Relaxed crystal structures

LiY5Al3 (P63/mcm), relaxed in r2SCAN:
{"group": "P6_3/mcm", "cell": {"a": 9.03, "c": 6.57}, "sites": [["Li", "2b", 0, 0, 0], ["Y", "4d", "1/3", "2/3", 0], ["Y", "6g", 0.3005, 0, 0.25], ["Al", "6g", 0.6406, 0, 0.25]]}

LiSc5Al2 (P4/mmm), relaxed in r2SCAN:
{"group": "P4/mmm", "cell": {"a": 6.392, "c": 4.137}, "sites": [["Li", "1a", 0, 0, 0], ["Sc", "1c", 0.5, 0.5, 0], ["Sc", "4k", 0.2459, 0.2459, 0.5], ["Al", "2f", 0, 0.5, 0]]}

LiSc4Al3 (P4/mmm), relaxed in r2SCAN:
{"group": "P4/mmm", "cell": {"a": 6.779, "c": 3.398}, "sites": [["Li", "1a", 0, 0, 0], ["Al", "1c", 0.5, 0.5, 0], ["Sc", "4k", 0.2481, 0.2481, 0.5], ["Al", "2f", 0, 0.5, 0]]}

LiSc3Al2 (Fd-3m), relaxed in r2SCAN:
{"group": "Fd-3m", "origin": 2, "cell": {"a": 12.419}, "sites": [["Li", "16d", 0.5, 0.5, 0.5], ["Sc", "48f", 0.3143, 0.125, 0.125], ["Al", "32e", 0.2939, 0.2939, 0.2939]]}

LiHf3Al2 (Fd-3m), relaxed in r2SCAN:
{"group": "Fd-3m", "origin": 2, "cell": {"a": 12.115}, "sites": [["Li", "16d", 0.5, 0.5, 0.5], ["Hf", "48f", 0.3145, 0.125, 0.125], ["Al", "32e", 0.2909, 0.2909, 0.2909]]}
